Relaxed surfaces of CuCs2AsSe4 (I-4)

Miller indices refer to the conventional cell with roughly a = 7.7 Å, c = 8.9 Å. A slab's termination, or an adsorbate's site, needn't be the most stable one. Unless it was free, the lattice is the bulk crystal's, which may come from another functional.

A (100) slab (3 As, 6 Cs, 3 Cu and 12 Se atoms), relaxed in r2SCAN:
24
Lattice="7.6986 0 0 0 8.6535 0 0 0 27.7368" pbc="T T F"
Se 3.226 5.113 8.313
Se 5.653 7.739 9.09
Cs 7.569 4.577 9.562
As 3.844 6.446 10.048
Cs 3.817 2.126 10.111
Cu 7.445 8.178 10.5
Se 2.009 7.802 10.928
Se 4.841 5.298 11.9
Se 6.69 1.089 12.057
Se 1.786 3.541 12.867
As 0 2.301 13.868
Cu 3.849 4.326 13.868
Cs 0 6.558 13.868
Cs 3.849 8.55 13.868
Se 5.912 3.541 14.87
Se 1.009 1.089 15.679
Se 2.858 5.298 15.837
Se 5.689 7.802 16.808
Cu 0.254 8.178 17.236
Cs 3.881 2.126 17.626
As 3.854 6.446 17.689
Cs 0.13 4.577 18.175
Se 2.045 7.739 18.646
Se 4.472 5.113 19.424

A (100) slab (3 As, 6 Cs, 3 Cu and 12 Se atoms), relaxed in r2SCAN:
24
Lattice="7.6986 0 0 0 8.6535 0 0 0 28.119" pbc="T T F"
Se 5.23 4.288 9.031
Se 1.671 3.281 9.133
Cs 4.03 0.629 9.85
As 0.043 1.877 10.123
Cs 0.051 6.528 10.281
Cu 3.304 4.42 10.37
Se 6.033 3.39 11.065
Se 1.051 1.036 12.11
Se 2.704 5.362 12.375
Se 5.628 7.907 12.999
Cs 3.849 2.283 14.059
Cs 0 4.105 14.059
As 3.849 6.678 14.059
Cu 0 8.63 14.059
Se 2.07 7.907 15.12
Se 4.995 5.362 15.744
Se 6.647 1.036 16.009
Se 1.665 3.39 17.054
Cu 4.395 4.42 17.749
Cs 7.648 6.528 17.838
As 7.656 1.877 17.996
Cs 3.668 0.629 18.269
Se 6.027 3.281 18.986
Se 2.469 4.288 19.088

A (101) slab (6 As, 12 Cs, 6 Cu and 24 Se atoms), relaxed in r2SCAN with the first 26 atoms held:
48
Lattice="6.9538 0 0 1.5695 12.823 0 0 0 33.6354" pbc="T T F"
Cu 1.569 3.579 12.504
Cu 5.831 9.99 12.504
Se 3.774 4.539 12.579
Se 8.035 10.951 12.579
Cs 5.046 1.268 13.942
Cs 2.354 7.679 13.942
Se 1.602 2.449 14.628
Se 5.863 8.861 14.628
Cs 5.831 5.368 15.38
Cs 3.139 11.78 15.38
As 2.354 3.057 16.818
As 6.616 9.469 16.818
Se 2.085 5.433 16.952
Se 6.346 11.844 16.952
Se 4.649 2.641 17.361
Se 1.957 9.052 17.361
Cu 5.831 0.746 18.256
Se 1.082 1.707 18.331
Cu 3.139 7.158 18.256
Se 5.343 8.118 18.331
Cs 6.616 4.847 19.694
Cs 3.924 11.258 19.694
Se 3.171 6.028 20.379
Se 7.433 12.439 20.379
Cs 3.139 2.536 21.132
Cs 7.401 8.947 21.132
Cs 1.232 4.093 8.664
Se 2.116 11.982 8.838
Se 4.75 5.186 8.861
Cs 4.361 1.276 9.408
Cs 1.236 8.622 9.733
As 5.092 5.856 11.073
As 2.436 12.317 11.1
Se 4.722 8.235 11.15
Se 0.437 1.86 11.294
Se 7.379 5.57 11.727
Se 4.667 11.948 11.816
As 6.568 0.212 22.586
As 3.912 6.615 22.593
Se 6.208 2.606 22.908
Se 3.472 8.952 22.937
Se 3.483 12.65 23.108
Se 6.193 6.348 23.176
Cu 0.589 4.466 23.303
Cu 4.887 10.746 23.313
Se 2.721 5.073 23.998
Se 6.917 11.602 24.065
Cs 3.752 1.885 25.417

A (301) slab (5 As, 10 Cs, 5 Cu and 20 Se atoms), relaxed in r2SCAN with the first 14 atoms held:
40
Lattice="7.6986 0 0 3.8493 13.5389 0 0 0 28.2376" pbc="T T F"
Se 5.869 1.905 12.503
Cs 7.699 5.128 12.496
Se 4.772 12.811 12.667
Cs 3.849 7.202 13.111
Se 9.528 10.726 13.193
As 7.699 9.276 13.726
Se 2.926 3.366 14.08
Cu 3.849 11.35 14.341
Se 5.869 10.202 14.963
Cs 7.699 13.424 14.956
Se 8.622 7.568 15.127
Cs 7.699 1.959 15.571
Se 5.678 5.484 15.653
As 3.849 4.033 16.186
Cs 7.642 4.171 8.108
Se 5.585 7.47 8.212
As 3.736 5.973 8.734
Se 7.131 0.285 9.177
Cu 7.429 7.522 9.632
Se 9.714 7.146 10.041
Cs 3.846 10.238 10.011
Se 4.872 4.672 10.384
Cs 7.708 12.937 10.514
Se 1.826 2.544 10.761
As 7.715 0.995 11.287
Se 6.743 8.651 11.615
Cu 3.833 3.132 11.822
Se 10.56 11.738 16.494
Cu 7.364 6.487 16.868
Se 1.625 4.907 17.048
Cs 3.773 8.163 17.292
Se 4.807 2.41 17.663
Se 1.782 0.37 18.206
Cs 7.857 10.217 18.464
As 3.844 12.298 18.606
Cu 4.053 0.444 18.692
Se 8.619 6.322 18.885
Se 4.511 10.514 19.846
Cs 7.665 2.97 19.927
Se 9.725 13.223 19.908

A (130) slab (5 As, 10 Cs, 5 Cu and 20 Se atoms), relaxed in r2SCAN with the first 16 atoms held:
40
Lattice="8.6535 0 0 -4.3267 12.1726 0 0 0 29.5437" pbc="T T F"
Cs -2.163 10.955 13.059
As 2.163 10.955 13.059
Se 3.402 5.095 14.039
Se 0.924 2.198 14.05
Cs 0 7.304 14.276
Cu 4.327 7.304 14.276
Se 5.251 0.237 14.502
Se 3.402 9.512 14.513
As 2.163 3.652 15.494
Cs 6.49 3.652 15.494
Se 5.251 7.067 16.485
Se -0.924 9.964 16.474
Cs 0 0 16.711
Cu 4.327 0 16.711
Se 3.402 2.208 16.948
Se 0.924 5.106 16.937
As 0.816 0.435 9.19
Se -1.208 7.42 9.198
Cs 3.983 9.331 9.201
Se 0.751 2.668 9.692
Se -1.36 11.83 9.675
Cu -0.899 9.558 10.039
As 6.126 5.983 10.626
Cs 1.867 5.982 10.784
Se 0.97 9.476 11.548
Se 7.864 0.294 11.593
Cs 4.539 2.404 11.556
Cu -0.128 2.675 11.924
Se 5.162 7.636 12.064
Se -1.164 4.775 12.23
As -2.143 8.478 17.926
Cs 2.058 8.594 17.852
Se 5.643 0.032 18.744
Se 6.186 2.358 18.894
Cu -0.305 4.764 18.894
Cs 4.262 5.301 19.411
Se -0.98 6.959 19.427
Se 5.147 9.635 19.377
Cs 2.426 0.6 20.17
Se -0.594 2.895 20.284
